Relaxed surfaces of La2LiRuO6 (P21/c)

Miller indices refer to the conventional cell with roughly a = 5.5 Å, b = 5.6 Å, c = 9.6 Å, beta = 125.2°. A slab's termination, or an adsorbate's site, needn't be the most stable one. Unless it was free, the lattice is the bulk crystal's, which may come from another functional.

A (011) slab (24 La, 12 Li, 72 O and 12 Ru atoms), relaxed in r2SCAN with the first 40 atoms held:
120
Lattice="11.0984 0 0 -5.539 9.6537 0 0 0 28.5634" pbc="T T F"
O 1.682 5.374 12.395
O 7.231 5.374 12.395
La 0.046 3.291 12.534
La 5.595 3.291 12.534
O 0.445 8.076 12.687
O 5.994 8.076 12.687
O 3.987 0.294 12.779
O 9.536 0.294 12.779
O 1.094 1.098 12.792
O 6.643 1.098 12.792
O 3.215 3.125 12.86
O 8.764 3.125 12.86
La -2.724 7.82 12.949
La 2.825 7.82 12.949
O -1.213 5.644 13.155
O 4.336 5.644 13.155
Ru 2.776 4.727 13.88
Ru 8.326 4.727 13.88
Ru 0.007 9.553 13.88
Ru 5.556 9.553 13.88
O 1.216 3.809 14.605
O 6.766 3.809 14.605
La 2.727 1.634 14.811
La 8.276 1.634 14.811
O -3.212 6.328 14.9
O 2.338 6.328 14.9
O -1.09 8.356 14.969
O 4.459 8.356 14.969
O -3.983 9.159 14.981
O 1.566 9.159 14.981
O -0.441 1.377 15.073
O 5.108 1.377 15.073
La -0.042 6.163 15.227
La 5.507 6.163 15.227
O -1.678 4.079 15.365
O 3.871 4.079 15.365
Li -0.001 3.084 16.168
Li 5.548 3.084 16.168
Li -2.771 7.911 16.168
Li 2.779 7.911 16.168
O -3.904 8.645 7.925
O 1.645 8.645 7.925
La 0.062 6.793 8.045
La 5.611 6.793 8.045
O 0.408 1.752 8.165
O 5.957 1.752 8.165
O 0.885 4.561 8.329
O 6.435 4.561 8.328
O -2.233 6.446 8.323
O 3.316 6.446 8.323
O -1.728 3.497 8.35
O 3.821 3.497 8.35
La 2.767 1.414 8.506
La 8.316 1.414 8.506
O -1.236 8.952 8.608
O 4.313 8.952 8.608
Ru -0.055 3.196 9.209
Ru 5.494 3.196 9.209
Ru -2.773 8.012 9.299
Ru 2.776 8.012 9.299
O 1.182 7.058 10.027
O 6.731 7.058 10.027
La 2.711 4.892 10.137
La 8.26 4.892 10.137
O 1.567 2.773 10.339
O 7.117 2.773 10.339
O -1.09 1.959 10.424
O 4.459 1.959 10.424
O -3.212 9.615 10.385
O 2.337 9.615 10.385
O -0.505 4.584 10.586
O 5.044 4.584 10.586
La -0.041 9.489 10.63
La 5.509 9.489 10.63
O -1.675 7.383 10.835
O 3.874 7.383 10.835
Li -0.047 6.345 11.528
Li 5.503 6.345 11.528
Li 2.782 1.567 11.571
Li 8.332 1.567 11.571
La -5.503 9.635 17.03
La 0.046 9.635 17.03
O 1.506 2.068 17.129
O 7.055 2.068 17.129
La 2.799 4.567 17.401
La 8.348 4.567 17.401
O 0.397 4.749 17.4
O 5.946 4.749 17.4
O 1.075 7.442 17.42
O 6.624 7.442 17.42
O -2.35 9.503 17.405
O 3.199 9.503 17.405
O -1.574 6.68 17.467
O 3.976 6.68 17.467
O -1.334 2.419 17.56
O 4.215 2.419 17.56
Ru 2.786 1.45 18.51
Ru 8.335 1.45 18.51
Ru -0.007 6.273 18.619
Ru 5.542 6.273 18.619
La -2.828 8.019 19.205
La 2.721 8.019 19.205
O 1.277 0.437 19.312
O 6.827 0.437 19.312
La 0.028 2.914 19.324
La 5.577 2.914 19.324
O 2.347 3.13 19.496
O 7.896 3.13 19.496
O -1.075 4.995 19.621
O 4.475 4.995 19.621
O 1.642 5.92 19.582
O 7.191 5.92 19.582
O -0.502 7.767 19.718
O 5.047 7.767 19.718
O 4.058 0.945 19.845
O 9.607 0.945 19.845
Li -0.132 9.457 20.246
Li 5.417 9.457 20.246
Li 2.806 4.708 20.336
Li 8.355 4.708 20.336

A (10-2) slab (24 La, 12 Li, 72 O and 12 Ru atoms), relaxed in r2SCAN:
120
Lattice="11.14 0 0 -5.4415 9.7172 0 0 0 29.2257" pbc="T T F"
Li 5.715 0.021 8.237
Li 2.92 4.69 8.249
O 4.614 4.074 8.576
O 1.598 8.511 8.575
O -1.115 3.915 8.747
O -3.825 8.869 8.745
O 6.117 1.626 8.994
O 4.489 8.389 9.039
O 1.683 3.645 9.056
O -2.275 6.522 9.092
La 8.493 2.021 9.203
La 5.549 6.288 9.175
La 0.078 6.699 9.246
La 2.458 1.385 9.266
O 2.852 6.204 9.315
O -1.127 9.059 9.309
O -0.038 1.475 9.415
O 7.203 4.135 9.408
Ru 2.858 8.064 9.94
Ru 5.597 3.229 9.971
Ru -2.715 8.106 10.02
Ru 0.047 3.3 10.051
O 8.339 0.178 10.696
O 4.033 2.318 10.752
O 0.118 5.082 10.903
O 6.89 7.166 10.861
O 5.186 4.791 11.128
O 1.29 7.698 11.137
La 5.531 9.424 11.127
La 5.723 0.207 11.226
O -1.539 2.887 11.198
La -2.561 5.104 11.205
O -3.145 9.68 11.202
La 2.754 4.642 11.278
O 6.688 2.47 11.472
O 1.266 2.655 11.518
O -1.544 7.389 11.5
O 4.016 7.456 11.466
Li 2.776 1.626 12.421
Li 8.359 1.626 12.409
Li 0.075 6.492 12.428
Li 5.646 6.478 12.412
O 10.055 0.733 13.126
O 4.381 0.572 13.167
O 7.226 5.409 13.174
O 1.782 5.632 13.212
O 7.123 0.377 13.491
La -0.11 3.022 13.466
O 3.299 3.314 13.534
La 5.728 3.448 13.465
O -1.167 5.232 13.526
La 2.745 7.898 13.471
O 6.101 8.161 13.487
La -2.593 8.336 13.467
O 1.567 0.918 13.933
O 8.374 3.02 13.928
O 4.434 5.767 13.921
O 0.105 7.89 13.93
Ru 2.857 4.862 14.648
Ru 8.411 4.855 14.615
Ru 0.121 9.715 14.61
Ru 5.675 9.708 14.577
O 5.599 1.833 15.297
O 1.265 3.935 15.292
O -2.713 6.68 15.295
O 4.098 8.803 15.304
O -0.466 1.539 15.691
O 6.85 4.476 15.735
O 2.431 6.409 15.738
O -1.442 9.338 15.699
La 8.245 1.405 15.761
La 2.943 1.83 15.759
La -0.015 6.234 15.759
La 5.787 6.672 15.755
O -4.391 8.938 16.013
O 3.918 4.12 16.099
O -1.548 4.281 16.058
O 1.305 9.161 16.052
Li 0.057 3.227 16.804
Li 5.614 3.227 16.817
Li -2.684 8.078 16.797
Li 2.886 8.092 16.814
O 1.566 2.198 17.707
O -1.065 7.181 17.725
O 7.285 2.382 17.753
O 4.516 7.114 17.759
La 0.079 0.211 17.948
O 4.372 1.966 18.027
La 8.25 4.645 18
O 0.536 4.891 18.023
La -0.047 9.466 18.02
O 8.787 0.062 18.097
La 3 5.146 18.099
O 7.242 6.872 18.088
O -2.727 9.488 18.322
O 1.641 7.405 18.364
O -1.2 2.534 18.474
O 5.634 4.674 18.529
Ru 2.785 1.553 19.174
Ru 0.107 6.464 19.205
Ru 8.376 1.624 19.254
Ru 5.674 6.506 19.285
O 6.77 0.718 19.818
O 2.871 3.378 19.81
O -1.481 5.51 19.916
O 5.68 8.365 19.911
La 5.48 2.832 20.022
La 0.375 3.468 19.96
La -2.687 7.871 19.979
O -0.333 8.048 20.134
La 2.982 8.282 20.051
O 1.15 1.208 20.169
O 7.856 3.226 20.231
O 4.043 6.181 20.186
O 3.948 0.938 20.478
O 1.217 5.701 20.48
O 9.359 0.778 20.649
O 6.934 6.059 20.649
Li -0.087 0.162 20.976
Li 8.258 4.832 20.988

A (100) slab (24 La, 12 Li, 72 O and 12 Ru atoms), relaxed in r2SCAN:
120
Lattice="11.1299 0 0 5.4373 9.7207 0 0 0 29.2331" pbc="T T F"
Li 2.757 1.812 8.258
Li 5.674 6.443 8.275
O 9.936 0.433 8.567
O 2.527 3.61 8.559
O 7.167 5.423 8.633
O 10.871 8.492 8.667
La 13.513 8.497 9.019
O 4.271 1.282 9.105
La 8.462 7.753 9.135
O 6.066 8.051 9.062
O 1.426 1.054 9.244
La 11.078 3.057 9.17
O 8.749 3.18 9.174
O 12.811 6.246 9.154
O 7.017 0.962 9.33
La 5.455 3.332 9.253
O 4.418 5.572 9.27
O 9.84 5.752 9.339
Ru 5.414 9.67 9.931
Ru 5.474 0.059 10.029
Ru 8.317 4.809 10.032
Ru 13.854 4.888 9.952
O 12.261 4.096 10.845
O 15.054 8.68 10.766
O 9.371 8.906 10.901
O 10.623 1.568 11.039
O 6.816 3.896 10.973
O 3.854 3.618 11.058
O 7.854 6.456 11.108
O 12.157 8.625 11.09
La 11.267 6.306 11.246
La 2.837 1.394 11.306
La 8.21 1.838 11.294
La 5.364 6.734 11.287
O 9.455 4.218 11.546
O 13.956 6.115 11.542
O 6.541 9.125 11.522
O 5.505 1.35 11.552
Li 11.074 3.305 12.436
Li 8.223 8.124 12.392
Li 13.842 8.093 12.372
Li 5.531 3.207 12.45
O 9.94 7.148 13.14
O 8.366 0.316 13.174
O 1.625 2.281 13.184
O 5.491 5.194 13.163
La 11.014 0.212 13.428
La 2.848 4.636 13.394
La 8.139 5.077 13.376
La 11.105 9.525 13.418
O 7.232 2.8 13.539
O 11.561 4.961 13.498
O 4.386 7.689 13.504
O 3.242 0.084 13.55
O 12.544 7.508 13.843
O 9.95 2.428 13.885
O 4.256 2.64 13.918
O 7.09 7.308 13.871
Ru 8.336 1.622 14.623
Ru 5.473 6.497 14.609
Ru 11.052 6.49 14.582
Ru 2.757 1.629 14.651
O 9.552 5.479 15.315
O 3.859 5.691 15.348
O 1.265 0.611 15.39
O 6.719 0.811 15.362
O 9.423 0.43 15.729
O 2.248 3.158 15.735
O 6.577 5.319 15.694
O 10.567 8.035 15.683
La 10.96 3.483 15.838
La 13.925 7.907 15.804
La 8.141 8.315 15.815
La 5.67 3.042 15.856
O 12.184 5.838 16.049
O 3.869 0.971 16.093
O 8.318 2.925 16.07
O 5.443 7.803 16.059
Li 2.735 4.814 16.797
Li 8.278 4.912 16.783
Li 11.023 9.716 16.841
Li 11.097 0.026 16.861
O 10.983 2.004 17.691
O 4.354 3.901 17.687
O 8.304 6.769 17.681
O 12.706 8.715 17.711
La 8.445 1.385 17.945
La 5.599 6.281 17.938
La 10.973 6.725 17.926
La 2.542 1.813 17.986
O 5.955 1.663 18.125
O 7.089 9.215 18.142
O 9.955 4.5 18.174
O 14.316 6.551 18.194
O 6.993 4.223 18.259
O 9.875 8.934 18.331
O 12.678 4.023 18.388
O 15.322 9.159 18.467
Ru 5.492 3.31 19.2
Ru 8.335 8.06 19.204
Ru 11.085 3.231 19.28
Ru 13.833 8.17 19.302
O 3.968 2.367 19.894
O 6.792 7.156 19.903
O 9.391 2.547 19.962
La 8.354 4.787 19.979
O 12.384 7.065 19.989
La 5.346 0.366 20.097
O 12.128 1.873 20.079
O 5.061 4.939 20.059
La 13.861 5.062 20.063
O 9.538 6.837 20.128
O 7.742 0.068 20.171
La 5.734 9.342 20.213
O 6.642 2.697 20.6
O 8.376 9.347 20.565
O 11.281 4.509 20.674
O 15.003 7.686 20.666
Li 8.134 1.676 20.958
Li 11.052 6.307 20.975

A (11-3) slab (16 La, 8 Li, 48 O and 8 Ru atoms), relaxed in r2SCAN:
80
Lattice="7.9029 0 0 -0.1128 11.1395 0 0 0 27.0217" pbc="T T F"
O 4.075 4.295 7.979
O 3.682 1.543 8.23
O 7.798 3.548 8.316
O 4.098 7.273 8.366
La 5.819 2.952 9.07
La 1.913 3.105 9.05
O 2.013 5.64 9.225
Ru 3.927 5.56 9.31
O 2.002 10.611 9.272
Ru 3.925 0.139 9.377
O 5.864 0.426 9.376
Li 0.009 5.357 9.425
Li 0.001 0.059 9.558
La 2.251 8.197 9.603
O 5.895 5.556 9.736
La 5.834 8.042 9.708
O 0.158 7.292 10.387
O 4.214 9.571 10.375
O 0.536 1.574 10.59
O 3.702 4.045 10.576
O 3.719 1.028 10.989
O 3.774 6.798 10.952
O 7.531 9.87 10.961
O 0.34 4.338 11.081
O 6.088 2.709 11.579
La 5.86 0.118 11.962
La 1.79 0.01 12.064
Ru 0.074 2.723 12.093
Li 4.024 2.767 12.078
O 6.018 7.828 12.149
Ru 0.009 8.27 12.079
O 1.913 8.707 12.051
La 6.119 5.338 12.198
La 2.238 5.367 12.168
Li 3.938 8.289 12.262
O 1.961 2.734 12.61
O 0.372 6.693 13.129
O 7.671 1.129 13.213
O 4.218 4.385 13.36
O 4.393 9.904 13.384
O 7.535 3.852 13.637
O 7.711 9.371 13.661
O 4.37 1.488 13.808
O 3.653 7.063 13.893
O 2.065 11.022 14.411
Li 0.088 5.467 14.76
La 5.81 8.418 14.824
Ru 4.017 5.487 14.943
O 5.91 5.928 14.872
La 1.788 8.389 14.855
Li 0.002 10.989 14.943
Ru 3.951 11.034 14.928
La 2.348 2.606 14.959
O 2.113 5.05 14.97
La 6.181 2.499 15.06
O 5.84 11.047 15.442
O 3.686 9.418 15.94
O 0.419 1.588 16.032
O 4.397 3.887 16.061
O 0.25 6.958 16.069
O 3.602 1.043 16.431
O 0.323 9.711 16.446
O 7.714 4.185 16.646
O 3.867 6.465 16.634
La 6.094 5.714 17.314
O 6.032 8.2 17.286
La 1.774 5.559 17.419
Li 4.138 2.557 17.464
O 6.177 2.191 17.645
Ru 0.213 2.478 17.644
Li 4.015 8.398 17.596
O 2.024 3.145 17.748
Ru 0.098 8.196 17.712
O 2.012 8.116 17.796
La 2.111 10.651 17.972
La 6.108 10.804 17.952
O 7.83 6.483 18.655
O 4.129 10.21 18.706
O 0.456 1.074 18.792
O -0.05 9.461 19.042
